Relaxed structures from a DFT study of Al(Me-amd) adsorbed on Ir(111)

They can include metastable forms and reference structures, such as a clean host or a free molecule. Learned potentials proposed many of the starting structures, and made any amorphous part.

A slab (AlC4H9Ir96N2), relaxed in rev-vdW-DF2 with the first 64 atoms held:
112
Lattice="10.9144 0 0 -5.4572 9.4522 0 0 0 30" pbc="T T F"
Ir 1.364 0.788 6
Ir 4.093 0.788 6
Ir 6.822 0.788 6
Ir 9.55 0.788 6
Ir 0 3.151 6
Ir 2.729 3.151 6
Ir 5.457 3.151 6
Ir 8.186 3.151 6
Ir -1.364 5.514 6
Ir 1.364 5.514 6
Ir 4.093 5.514 6
Ir 6.822 5.514 6
Ir -2.729 7.877 6
Ir 0 7.877 6
Ir 2.729 7.877 6
Ir 5.457 7.877 6
Ir 0 0 8.228
Ir 2.729 0 8.228
Ir 5.457 0 8.228
Ir 8.186 0 8.228
Ir -1.364 2.363 8.228
Ir 1.364 2.363 8.228
Ir 4.093 2.363 8.228
Ir 6.822 2.363 8.228
Ir -2.729 4.726 8.228
Ir 0 4.726 8.228
Ir 2.729 4.726 8.228
Ir 5.457 4.726 8.228
Ir -4.093 7.089 8.228
Ir -1.364 7.089 8.228
Ir 1.364 7.089 8.228
Ir 4.093 7.089 8.228
Ir 0 1.575 10.456
Ir 2.729 1.575 10.456
Ir 5.457 1.575 10.456
Ir 8.186 1.575 10.456
Ir -1.364 3.938 10.456
Ir 1.364 3.938 10.456
Ir 4.093 3.938 10.456
Ir 6.822 3.938 10.456
Ir -2.729 6.301 10.456
Ir 0 6.301 10.456
Ir 2.729 6.301 10.456
Ir 5.457 6.301 10.456
Ir -4.093 8.665 10.456
Ir -1.364 8.665 10.456
Ir 1.364 8.665 10.456
Ir 4.093 8.665 10.456
Ir 1.364 0.788 12.684
Ir 4.093 0.788 12.684
Ir 6.822 0.788 12.684
Ir 9.55 0.788 12.684
Ir 0 3.151 12.684
Ir 2.729 3.151 12.684
Ir 5.457 3.151 12.684
Ir 8.186 3.151 12.684
Ir -1.364 5.514 12.684
Ir 1.364 5.514 12.684
Ir 4.093 5.514 12.684
Ir 6.822 5.514 12.684
Ir -2.729 7.877 12.684
Ir 0 7.877 12.684
Ir 2.729 7.877 12.684
Ir 5.457 7.877 12.684
Ir 0.005 0.004 14.906
Ir 8.19 0 14.908
Ir -1.351 2.366 14.903
Ir 1.364 2.366 14.901
Ir 4.096 2.361 14.901
Ir 6.829 2.362 14.9
Ir -2.723 4.73 14.896
Ir 0.004 4.719 14.928
Ir 2.73 4.727 14.893
Ir 5.462 4.722 14.909
Ir -4.088 7.087 14.91
Ir -1.359 7.079 14.902
Ir 1.37 7.077 14.9
Ir 4.095 7.085 14.907
Ir 0.005 9.447 14.9
Ir -2.723 9.451 14.907
Ir 0.014 1.556 17.085
Ir 2.745 1.567 17.088
Ir 5.471 1.567 17.082
Ir 8.194 1.566 17.087
Ir -1.403 3.914 17.129
Ir 1.427 3.912 17.127
Ir 4.108 3.931 17.086
Ir 6.831 3.928 17.085
Ir -2.731 6.304 17.085
Ir 0.012 6.335 17.11
Ir 2.755 6.301 17.085
Ir 5.468 6.295 17.088
Ir -4.08 8.661 17.089
Ir -1.349 8.659 17.086
Ir 1.376 8.659 17.087
Ir 4.106 8.659 17.087
Al -0.012 4.577 19.087
H 0.505 1.501 20.244
H -0.43 7.683 20.277
N 0.211 3.505 20.669
N -0.113 5.673 20.663
C 0.47 2.16 21.124
C -0.247 7.027 21.14
C 0.11 4.598 21.431
H 1.44 2.071 21.643
H 0.667 7.385 21.645
H -0.325 1.784 21.791
H -1.096 7.14 21.838
C 0.234 4.647 22.919
H 1.085 5.285 23.202
H 0.378 3.649 23.347
H -0.668 5.1 23.356

A slab (AlC4H9Ir96N2), relaxed in rev-vdW-DF2 with the first 64 atoms held:
112
Lattice="10.9144 0 0 -5.4572 9.4522 0 0 0 30" pbc="T T F"
Ir 1.364 0.788 6
Ir 4.093 0.788 6
Ir 6.822 0.788 6
Ir 9.55 0.788 6
Ir 0 3.151 6
Ir 2.729 3.151 6
Ir 5.457 3.151 6
Ir 8.186 3.151 6
Ir -1.364 5.514 6
Ir 1.364 5.514 6
Ir 4.093 5.514 6
Ir 6.822 5.514 6
Ir -2.729 7.877 6
Ir 0 7.877 6
Ir 2.729 7.877 6
Ir 5.457 7.877 6
Ir 0 0 8.228
Ir 2.729 0 8.228
Ir 5.457 0 8.228
Ir 8.186 0 8.228
Ir -1.364 2.363 8.228
Ir 1.364 2.363 8.228
Ir 4.093 2.363 8.228
Ir 6.822 2.363 8.228
Ir -2.729 4.726 8.228
Ir 0 4.726 8.228
Ir 2.729 4.726 8.228
Ir 5.457 4.726 8.228
Ir -4.093 7.089 8.228
Ir -1.364 7.089 8.228
Ir 1.364 7.089 8.228
Ir 4.093 7.089 8.228
Ir 0 1.575 10.456
Ir 2.729 1.575 10.456
Ir 5.457 1.575 10.456
Ir 8.186 1.575 10.456
Ir -1.364 3.938 10.456
Ir 1.364 3.938 10.456
Ir 4.093 3.938 10.456
Ir 6.822 3.938 10.456
Ir -2.729 6.301 10.456
Ir 0 6.301 10.456
Ir 2.729 6.301 10.456
Ir 5.457 6.301 10.456
Ir -4.093 8.665 10.456
Ir -1.364 8.665 10.456
Ir 1.364 8.665 10.456
Ir 4.093 8.665 10.456
Ir 1.364 0.788 12.684
Ir 4.093 0.788 12.684
Ir 6.822 0.788 12.684
Ir 9.55 0.788 12.684
Ir 0 3.151 12.684
Ir 2.729 3.151 12.684
Ir 5.457 3.151 12.684
Ir 8.186 3.151 12.684
Ir -1.364 5.514 12.684
Ir 1.364 5.514 12.684
Ir 4.093 5.514 12.684
Ir 6.822 5.514 12.684
Ir -2.729 7.877 12.684
Ir 0 7.877 12.684
Ir 2.729 7.877 12.684
Ir 5.457 7.877 12.684
Ir 0.005 0.003 14.907
Ir 2.734 0 14.908
Ir -1.351 2.366 14.904
Ir 1.365 2.364 14.898
Ir 4.096 2.361 14.901
Ir 6.828 2.362 14.9
Ir -2.722 4.729 14.896
Ir 0.009 4.721 14.928
Ir 2.728 4.726 14.898
Ir 5.46 4.722 14.908
Ir -4.09 7.087 14.909
Ir -1.364 7.081 14.896
Ir 1.368 7.076 14.904
Ir 4.092 7.083 14.907
Ir 0.004 9.447 14.9
Ir 2.732 9.45 14.906
Ir 0.013 1.556 17.085
Ir 2.745 1.564 17.087
Ir 5.472 1.567 17.082
Ir 8.195 1.567 17.087
Ir -1.397 3.919 17.113
Ir 1.429 3.901 17.14
Ir 4.11 3.93 17.087
Ir 6.833 3.928 17.085
Ir -2.734 6.304 17.085
Ir 0.001 6.339 17.112
Ir 2.752 6.301 17.086
Ir 5.466 6.295 17.088
Ir -4.083 8.66 17.088
Ir -1.35 8.659 17.085
Ir 1.376 8.661 17.087
Ir 4.104 8.658 17.088
Al 0.115 4.655 19.084
H 9.258 2.06 20.226
H 1.383 7.533 20.231
N -0.712 3.859 20.628
N 0.355 5.778 20.626
C -1.625 2.812 21.026
C 0.753 7.108 21.024
H 8.261 3.184 21.172
H -0.11 7.784 21.158
C -0.448 4.969 21.33
H -1.295 2.311 21.952
H 1.341 7.098 21.959
H -1.934 5.896 22.537
C -1.02 5.294 22.67
H -1.291 4.385 23.219
H -0.315 5.888 23.264

A slab (AlC4H9Ir96N2), relaxed in rev-vdW-DF2 with the first 64 atoms held:
112
Lattice="10.9144 0 0 -5.4572 9.4522 0 0 0 30" pbc="T T F"
Ir 1.364 0.788 6
Ir 4.093 0.788 6
Ir 6.822 0.788 6
Ir 9.55 0.788 6
Ir 0 3.151 6
Ir 2.729 3.151 6
Ir 5.457 3.151 6
Ir 8.186 3.151 6
Ir -1.364 5.514 6
Ir 1.364 5.514 6
Ir 4.093 5.514 6
Ir 6.822 5.514 6
Ir -2.729 7.877 6
Ir 0 7.877 6
Ir 2.729 7.877 6
Ir 5.457 7.877 6
Ir 0 0 8.228
Ir 2.729 0 8.228
Ir 5.457 0 8.228
Ir 8.186 0 8.228
Ir -1.364 2.363 8.228
Ir 1.364 2.363 8.228
Ir 4.093 2.363 8.228
Ir 6.822 2.363 8.228
Ir -2.729 4.726 8.228
Ir 0 4.726 8.228
Ir 2.729 4.726 8.228
Ir 5.457 4.726 8.228
Ir -4.093 7.089 8.228
Ir -1.364 7.089 8.228
Ir 1.364 7.089 8.228
Ir 4.093 7.089 8.228
Ir 0 1.575 10.456
Ir 2.729 1.575 10.456
Ir 5.457 1.575 10.456
Ir 8.186 1.575 10.456
Ir -1.364 3.938 10.456
Ir 1.364 3.938 10.456
Ir 4.093 3.938 10.456
Ir 6.822 3.938 10.456
Ir -2.729 6.301 10.456
Ir 0 6.301 10.456
Ir 2.729 6.301 10.456
Ir 5.457 6.301 10.456
Ir -4.093 8.665 10.456
Ir -1.364 8.665 10.456
Ir 1.364 8.665 10.456
Ir 4.093 8.665 10.456
Ir 1.364 0.788 12.684
Ir 4.093 0.788 12.684
Ir 6.822 0.788 12.684
Ir 9.55 0.788 12.684
Ir 0 3.151 12.684
Ir 2.729 3.151 12.684
Ir 5.457 3.151 12.684
Ir 8.186 3.151 12.684
Ir -1.364 5.514 12.684
Ir 1.364 5.514 12.684
Ir 4.093 5.514 12.684
Ir 6.822 5.514 12.684
Ir -2.729 7.877 12.684
Ir 0 7.877 12.684
Ir 2.729 7.877 12.684
Ir 5.457 7.877 12.684
Ir -1.356 2.364 14.906
Ir 1.369 2.363 14.896
Ir 4.096 2.363 14.907
Ir 6.827 2.358 14.9
Ir -2.719 4.724 14.903
Ir 0.012 4.729 14.911
Ir 2.73 4.728 14.909
Ir 5.459 4.724 14.903
Ir -4.088 7.085 14.91
Ir -1.365 7.091 14.888
Ir 1.37 7.075 14.921
Ir 4.101 7.089 14.884
Ir -5.454 9.447 14.908
Ir -2.724 9.449 14.907
Ir 0.008 9.441 14.907
Ir 2.73 9.44 14.907
Ir 0.014 1.566 17.086
Ir 2.74 1.567 17.086
Ir 5.472 1.565 17.085
Ir 8.199 1.565 17.087
Ir -1.364 3.921 17.091
Ir 1.378 3.908 17.105
Ir 4.118 3.921 17.093
Ir 6.835 3.928 17.082
Ir -2.719 6.293 17.083
Ir -0.031 6.296 17.131
Ir 2.785 6.291 17.128
Ir 5.472 6.294 17.083
Ir -4.083 8.658 17.088
Ir -1.356 8.658 17.084
Ir 1.376 8.672 17.096
Ir 4.107 8.656 17.083
Al 1.372 5.816 19.121
H 1.286 2.67 20.279
H 1.53 8.92 20.304
N 1.373 4.7 20.681
N 1.454 6.892 20.709
C 1.368 3.335 21.15
C 1.55 8.253 21.178
C 1.456 5.787 21.461
H 2.298 3.075 21.686
H 2.493 8.444 21.72
H 0.513 3.128 21.816
H 0.705 8.531 21.831
C 1.549 5.74 22.951
H 2.481 5.236 23.25
H 0.717 5.15 23.363
H 1.532 6.744 23.39

A slab (AlC4H9Ir96N2), relaxed in rev-vdW-DF2 with the first 64 atoms held:
112
Lattice="10.9144 0 0 -5.4572 9.4522 0 0 0 30" pbc="T T F"
Ir 1.364 0.788 6
Ir 4.093 0.788 6
Ir 6.822 0.788 6
Ir 9.55 0.788 6
Ir 0 3.151 6
Ir 2.729 3.151 6
Ir 5.457 3.151 6
Ir 8.186 3.151 6
Ir -1.364 5.514 6
Ir 1.364 5.514 6
Ir 4.093 5.514 6
Ir 6.822 5.514 6
Ir -2.729 7.877 6
Ir 0 7.877 6
Ir 2.729 7.877 6
Ir 5.457 7.877 6
Ir 0 0 8.228
Ir 2.729 0 8.228
Ir 5.457 0 8.228
Ir 8.186 0 8.228
Ir -1.364 2.363 8.228
Ir 1.364 2.363 8.228
Ir 4.093 2.363 8.228
Ir 6.822 2.363 8.228
Ir -2.729 4.726 8.228
Ir 0 4.726 8.228
Ir 2.729 4.726 8.228
Ir 5.457 4.726 8.228
Ir -4.093 7.089 8.228
Ir -1.364 7.089 8.228
Ir 1.364 7.089 8.228
Ir 4.093 7.089 8.228
Ir 0 1.575 10.456
Ir 2.729 1.575 10.456
Ir 5.457 1.575 10.456
Ir 8.186 1.575 10.456
Ir -1.364 3.938 10.456
Ir 1.364 3.938 10.456
Ir 4.093 3.938 10.456
Ir 6.822 3.938 10.456
Ir -2.729 6.301 10.456
Ir 0 6.301 10.456
Ir 2.729 6.301 10.456
Ir 5.457 6.301 10.456
Ir -4.093 8.665 10.456
Ir -1.364 8.665 10.456
Ir 1.364 8.665 10.456
Ir 4.093 8.665 10.456
Ir 1.364 0.788 12.684
Ir 4.093 0.788 12.684
Ir 6.822 0.788 12.684
Ir 9.55 0.788 12.684
Ir 0 3.151 12.684
Ir 2.729 3.151 12.684
Ir 5.457 3.151 12.684
Ir 8.186 3.151 12.684
Ir -1.364 5.514 12.684
Ir 1.364 5.514 12.684
Ir 4.093 5.514 12.684
Ir 6.822 5.514 12.684
Ir -2.729 7.877 12.684
Ir 0 7.877 12.684
Ir 2.729 7.877 12.684
Ir 5.457 7.877 12.684
Ir 0.001 0.002 14.901
Ir -1.349 2.372 14.906
Ir 1.367 2.383 14.925
Ir 4.096 2.363 14.895
Ir 6.833 2.362 14.892
Ir -2.714 4.727 14.903
Ir 0.011 4.726 14.937
Ir 2.73 4.734 14.905
Ir 5.463 4.729 14.895
Ir -4.087 7.08 14.908
Ir -1.341 7.072 14.926
Ir 1.376 7.075 14.906
Ir 4.083 7.074 14.911
Ir -2.73 9.448 14.887
Ir 0.005 9.446 14.892
Ir 2.739 9.448 14.897
Ir 0.005 1.539 17.09
Ir 2.748 1.54 17.069
Ir 5.47 1.567 17.072
Ir 8.199 1.563 17.078
Ir 1.452 3.891 17.141
Ir 4.152 3.922 17.063
Ir 6.826 3.93 17.078
Ir -2.746 6.304 17.088
Ir 5.461 6.295 17.085
Ir 0.01 6.376 17.146
Ir -4.087 8.657 17.078
Ir -1.37 8.679 17.067
Ir 1.386 8.7 17.062
Ir 4.099 8.654 17.082
Ir -1.419 3.899 17.157
Ir 2.728 6.285 17.253
Al -0.251 4.556 19.123
N 1.664 4.341 19.227
C 1.933 5.82 19.205
N 0.518 6.325 19.23
H 3.603 3.563 19.638
H 0.815 8.392 19.644
H 2.242 2.441 19.878
H -0.837 7.773 19.888
C 2.56 3.486 20.002
C 0.227 7.527 20.008
H 3.814 5.882 20.246
H 2.93 7.414 20.248
C 2.813 6.326 20.327
H 2.528 3.756 21.071
H 0.448 7.362 21.075
H 2.391 6.081 21.32

A slab (AlC4H9Ir96N2), relaxed in rev-vdW-DF2 with the first 64 atoms held:
112
Lattice="10.9144 0 0 -5.4572 9.4522 0 0 0 30" pbc="T T F"
Ir 1.364 0.788 6
Ir 4.093 0.788 6
Ir 6.822 0.788 6
Ir 9.55 0.788 6
Ir 0 3.151 6
Ir 2.729 3.151 6
Ir 5.457 3.151 6
Ir 8.186 3.151 6
Ir -1.364 5.514 6
Ir 1.364 5.514 6
Ir 4.093 5.514 6
Ir 6.822 5.514 6
Ir -2.729 7.877 6
Ir 0 7.877 6
Ir 2.729 7.877 6
Ir 5.457 7.877 6
Ir 0 0 8.228
Ir 2.729 0 8.228
Ir 5.457 0 8.228
Ir 8.186 0 8.228
Ir -1.364 2.363 8.228
Ir 1.364 2.363 8.228
Ir 4.093 2.363 8.228
Ir 6.822 2.363 8.228
Ir -2.729 4.726 8.228
Ir 0 4.726 8.228
Ir 2.729 4.726 8.228
Ir 5.457 4.726 8.228
Ir -4.093 7.089 8.228
Ir -1.364 7.089 8.228
Ir 1.364 7.089 8.228
Ir 4.093 7.089 8.228
Ir 0 1.575 10.456
Ir 2.729 1.575 10.456
Ir 5.457 1.575 10.456
Ir 8.186 1.575 10.456
Ir -1.364 3.938 10.456
Ir 1.364 3.938 10.456
Ir 4.093 3.938 10.456
Ir 6.822 3.938 10.456
Ir -2.729 6.301 10.456
Ir 0 6.301 10.456
Ir 2.729 6.301 10.456
Ir 5.457 6.301 10.456
Ir -4.093 8.665 10.456
Ir -1.364 8.665 10.456
Ir 1.364 8.665 10.456
Ir 4.093 8.665 10.456
Ir 1.364 0.788 12.684
Ir 4.093 0.788 12.684
Ir 6.822 0.788 12.684
Ir 9.55 0.788 12.684
Ir 0 3.151 12.684
Ir 2.729 3.151 12.684
Ir 5.457 3.151 12.684
Ir 8.186 3.151 12.684
Ir -1.364 5.514 12.684
Ir 1.364 5.514 12.684
Ir 4.093 5.514 12.684
Ir 6.822 5.514 12.684
Ir -2.729 7.877 12.684
Ir 0 7.877 12.684
Ir 2.729 7.877 12.684
Ir 5.457 7.877 12.684
Ir -1.353 2.363 14.903
Ir 1.369 2.364 14.928
Ir 4.09 2.362 14.901
Ir 6.827 2.359 14.905
Ir -2.722 4.722 14.91
Ir 0.003 4.718 14.9
Ir 2.735 4.714 14.901
Ir 5.457 4.72 14.907
Ir -4.088 7.088 14.907
Ir -1.357 7.085 14.908
Ir 1.369 7.083 14.9
Ir 4.095 7.084 14.908
Ir 0.004 9.45 14.901
Ir -5.443 9.45 14.897
Ir -2.729 9.451 14.895
Ir 2.736 9.45 14.9
Ir -0.024 1.54 17.112
Ir 2.778 1.538 17.114
Ir 5.472 1.566 17.088
Ir 8.197 1.564 17.086
Ir -1.367 3.939 17.086
Ir 4.118 3.936 17.086
Ir 6.832 3.928 17.089
Ir 1.373 3.985 17.137
Ir -2.717 6.295 17.089
Ir 0.013 6.3 17.086
Ir 2.741 6.299 17.087
Ir 5.469 6.293 17.087
Ir -4.079 8.64 17.085
Ir -1.351 8.655 17.086
Ir 1.379 8.657 17.082
Ir 4.104 8.656 17.087
Al 1.364 2.467 19.085
H 9.131 2.375 20.212
H 4.466 1.999 20.252
N 2.431 2.078 20.637
N 0.24 2.205 20.623
C 3.766 1.706 21.047
C -1.135 1.999 21.016
H 3.872 0.617 21.196
H 9.54 0.931 21.162
C 1.313 1.841 21.336
H -1.385 2.548 21.94
H 4.069 2.22 21.975
H 1.236 0.105 22.563
C 1.269 1.2 22.684
H 0.373 1.505 23.238
H 2.166 1.444 23.267
